Relaxed surfaces of Ba11Bi9O30 (P-1)

Miller indices refer to the conventional cell with roughly a = 8.9 Å, b = 10.8 Å, c = 10.9 Å, alpha = 81.1°, beta = 66.3°, gamma = 66.6°. A slab's termination, or an adsorbate's site, needn't be the most stable one. Unless it was free, the lattice is the bulk crystal's, which may come from another functional.

A (211) slab (33 Ba, 27 Bi and 90 O atoms), relaxed in r2SCAN with the first 50 atoms held:
150
Lattice="13.7699 0 0 -0.009 13.883 0 0 0 27.558" pbc="T T F"
O 11.92 13.173 12.283
O 9.391 7.477 12.531
O 0.902 4.687 12.616
O 6.457 1.845 12.661
O 3.681 10.315 12.659
Bi 0.07 0.158 12.846
Bi 8.326 2.867 12.836
O 7.298 4.638 12.786
Ba 6.951 7.1 12.846
O 1.729 7.589 12.794
Bi 11.142 8.481 12.83
Bi 1.449 9.865 12.841
O 10.16 10.402 12.777
O 1.011 12.091 12.817
Bi 9.734 12.662 12.791
O 4.516 13.182 12.822
O 9.385 1.017 12.869
Bi 4.168 1.537 12.9
O 12.891 2.108 12.875
O 3.742 3.797 12.914
Bi 12.453 4.334 12.85
Bi 2.76 5.718 12.862
O 12.173 6.61 12.897
O 6.603 9.562 12.905
Bi 5.576 11.333 12.855
O 10.22 3.884 13.032
O 7.444 12.354 13.03
O 12.999 9.512 13.075
O 4.511 6.722 13.16
O 1.982 1.026 13.408
O 13.303 13.807 14.8
Ba 6.983 0.198 15.044
Ba 11.053 1.548 15.03
O 8.18 2.817 14.973
Ba 5.609 4.262 15.006
O 2.419 5.615 14.977
Ba 9.762 5.762 15.044
Ba 0.062 7.112 15.03
O 10.883 8.478 14.964
Ba 8.391 9.943 15.001
O 5.326 11.313 14.984
Ba 2.81 12.606 14.988
O 4.625 1.695 15.097
Ba 1.435 3.048 15.068
O 12.634 4.494 15.102
Ba 4.225 8.587 15.087
O 1.71 9.881 15.09
Ba 12.415 11.25 15.073
O 9.922 12.716 15.111
O 7.503 7.386 15.275
Ba 0.075 0.146 7.834
Bi 6.962 7.087 8.338
O 2.34 0.963 8.375
O 13.349 9.108 8.446
Bi 8.324 2.954 8.517
O 10.456 3.659 8.525
Bi 2.895 5.721 8.484
Bi 5.604 11.201 8.514
O 7.732 11.848 8.525
Bi 11.092 8.465 8.557
O 9.016 0.653 8.694
Bi 4.228 1.581 8.743
O 13.078 2.407 8.706
Bi 12.406 4.341 8.703
O 4.866 6.368 8.703
Bi 1.496 9.82 8.68
O 0.869 11.776 8.678
Bi 9.668 12.581 8.681
O 3.581 3.568 8.824
O 7.654 4.923 8.834
O 11.743 6.325 8.813
O 2.226 7.857 8.845
O 6.222 9.223 8.831
O 10.399 10.617 8.807
O 11.607 13.235 8.803
O 4.918 13.528 8.815
O 0.578 5.006 8.877
O 9.134 7.821 8.946
O 3.454 10.5 8.934
O 6.183 2.267 9.002
O 6.884 7.072 10.4
Ba 11.152 1.484 10.507
Ba 1.4 2.878 10.475
Ba 5.591 4.443 10.538
Ba 9.606 5.664 10.522
Ba 4.311 8.404 10.541
Ba 8.292 9.783 10.548
Ba 12.548 11.262 10.483
Ba 2.772 12.696 10.503
Ba 6.977 0.105 10.563
Ba 0.105 7.092 10.556
O 8.598 2.816 10.671
O 2.925 5.748 10.694
O 11.505 8.629 10.677
O 5.714 11.429 10.681
O 9.342 12.54 10.745
O 0.431 0.323 10.832
O 3.818 1.474 10.803
O 12.142 4.247 10.779
O 1.175 9.777 10.756
O 5.088 6.234 16.882
O 2.545 0.592 16.978
O 10.567 3.409 17.018
O 7.792 11.682 16.98
O 13.357 8.806 17.061
O 8.621 0.751 17.208
Bi 4.323 1.602 17.207
Bi 8.357 2.98 17.227
O 3.354 3.527 17.204
O 7.943 5.194 17.24
Bi 2.824 5.758 17.23
O 11.4 6.3 17.213
O 2.551 7.973 17.185
O 0.356 11.585 17.249
Ba 0.08 0.175 17.324
Bi 12.497 4.443 17.274
Bi 7.013 7.173 17.282
Bi 11.07 8.519 17.324
Bi 1.467 9.842 17.26
Bi 5.571 11.357 17.289
Bi 9.678 12.731 17.293
O 5.353 13.613 17.254
O 6.195 2.672 17.392
O 13.537 2.661 17.363
O 0.568 5.523 17.445
O 6.054 9.095 17.35
O 10.698 10.825 17.364
O 3.333 10.874 17.481
O 11.381 13.839 17.637
O 8.898 8.021 17.874
Ba 5.501 4.534 19.138
Ba 9.704 5.696 19.204
Ba 4.209 8.392 19.197
Ba 8.195 10.192 19.247
Ba 6.984 0.191 19.254
O 4.195 1.551 19.31
Ba 11.015 1.913 19.254
Ba 1.642 2.774 19.313
O 12.105 4.417 19.344
O 6.572 6.925 19.332
Ba 0.031 7.251 19.285
O 1.239 9.614 19.345
Ba 12.568 10.994 19.259
O 9.231 12.604 19.347
Ba 2.937 12.99 19.302
O 8.663 3.047 19.366
O 3.208 5.893 19.373
O 5.915 11.53 19.433
O 11.567 8.606 19.454
O 0.972 0.483 19.747

A (211) slab (33 Ba, 27 Bi and 90 O atoms), relaxed in r2SCAN with the first 55 atoms held:
150
Lattice="13.7699 0 0 -0.009 13.883 0 0 0 28.7021" pbc="T T F"
O 5.062 6.285 12.035
O 2.534 0.589 12.283
O 10.594 3.427 12.411
O 13.361 8.839 12.413
O 7.806 11.681 12.368
O 8.641 0.7 12.546
O 3.303 3.513 12.529
Bi 2.876 5.773 12.543
O 0.432 11.632 12.538
Ba 0.094 0.211 12.598
Bi 4.285 1.592 12.582
Bi 8.362 2.976 12.593
Bi 12.489 4.444 12.607
O 7.924 5.202 12.569
O 11.429 6.294 12.574
Bi 6.974 7.152 12.598
O 2.519 8.011 12.621
O 6.025 9.102 12.627
Bi 1.459 9.861 12.588
Bi 5.587 11.329 12.602
Bi 9.664 12.712 12.614
O 5.307 13.604 12.649
O 13.516 2.673 12.657
Bi 11.072 8.531 12.652
O 10.646 10.791 12.666
O 6.142 2.624 12.827
O 0.587 5.465 12.782
O 3.354 10.878 12.784
O 11.415 13.716 12.912
O 8.886 8.02 13.16
O 6.446 6.919 14.552
O 4.026 1.589 14.716
O 12.238 4.424 14.736
Ba 9.723 5.717 14.74
O 1.314 9.811 14.725
O 9.323 12.61 14.729
Ba 6.975 0.223 14.782
Ba 11.138 1.699 14.839
O 8.623 2.992 14.842
Ba 1.534 3.054 14.753
Ba 5.558 4.362 14.825
Ba 0.117 7.193 14.796
Ba 4.187 8.543 14.782
O 11.529 8.689 14.849
Ba 8.339 10.043 14.82
Ba 12.513 11.256 14.758
Ba 2.896 12.756 14.797
O 3.065 5.827 14.863
O 5.768 11.488 14.854
O 0.646 0.497 15.027
O 11.966 13.279 16.419
O 9.438 7.583 16.667
O 6.504 1.951 16.796
O 0.949 4.792 16.751
O 3.728 10.421 16.794
Ba 7.006 7.119 7.62
O 9.264 8.01 7.947
Bi 0.254 0.249 8.199
O 6.448 2.208 8.221
O 0.913 4.945 8.172
Bi 1.474 9.975 8.241
Bi 4.215 1.65 8.302
Bi 12.507 4.287 8.258
O 6.305 9.472 8.312
O 3.599 10.596 8.333
Bi 9.582 12.589 8.308
Bi 8.388 2.909 8.414
O 7.773 4.854 8.382
Bi 2.802 5.71 8.423
Bi 5.541 11.326 8.41
O 4.963 13.271 8.384
O 9.151 0.972 8.492
O 4.746 6.331 8.532
O 2.165 7.67 8.488
Bi 11.114 8.56 8.489
O 3.556 3.708 8.627
O 11.806 6.621 8.62
O 10.479 10.603 8.611
O 13.162 2.315 8.659
O 10.362 3.61 8.659
O 13.04 9.265 8.72
O 0.845 11.963 8.653
O 7.628 12.019 8.732
O 2.135 0.89 8.912
O 13.193 13.843 10.064
Ba 5.707 4.38 10.267
Ba 9.708 5.769 10.291
Ba 0.108 7.114 10.315
Ba 4.259 8.473 10.279
Ba 8.273 9.808 10.333
Ba 2.838 12.578 10.341
Ba 6.976 0.243 10.357
Ba 11.134 1.599 10.39
O 4.636 1.671 10.386
Ba 1.432 3.029 10.381
O 12.644 4.534 10.415
O 1.705 9.821 10.405
Ba 12.508 11.299 10.412
O 9.962 12.83 10.381
O 8.121 2.866 10.472
O 2.465 5.641 10.47
O 7.326 7.31 10.548
O 10.646 8.468 10.522
O 5.371 11.247 10.462
O 9.458 1.075 16.919
O 7.327 4.721 16.919
O 1.677 7.716 16.947
O 10.242 10.562 16.887
Bi 9.771 12.78 16.911
Bi 0.135 0.303 17.033
Bi 8.385 2.963 16.983
Bi 12.493 4.476 17.044
Bi 2.827 5.875 17.04
O 12.234 6.731 17.049
Bi 11.208 8.602 16.95
Bi 1.491 9.963 17.015
Bi 5.643 11.436 17.001
O 4.588 13.31 16.962
Bi 4.226 1.681 17.126
O 12.935 2.218 17.068
Ba 6.954 7.174 17.082
O 6.726 9.677 17.077
O 1.018 12.218 17.054
O 3.894 4.011 17.182
O 13.063 9.653 17.193
O 7.542 12.472 17.186
O 10.265 3.979 17.263
O 4.471 7.094 17.281
O 1.999 1.138 17.683
Ba 11.091 1.591 18.944
Ba 12.416 11.528 18.895
Ba 2.893 12.687 18.936
O 13.314 0.066 19.045
Ba 6.943 0.36 19.002
Ba 1.373 3.35 19.015
Ba 9.773 6.096 19.019
Ba 0.126 7.196 19.018
O 10.952 8.607 19.039
Ba 8.548 10.029 18.963
O 8.205 2.713 19.071
Ba 5.857 4.19 19.087
O 2.376 5.787 19.095
Ba 4.185 8.912 19.054
O 5.33 11.418 19.085
O 10.073 12.781 19.058
O 4.734 1.677 19.23
O 12.807 4.618 19.197
O 1.846 10.017 19.17
O 7.73 7.735 19.636
O 7.227 6.348 19.671
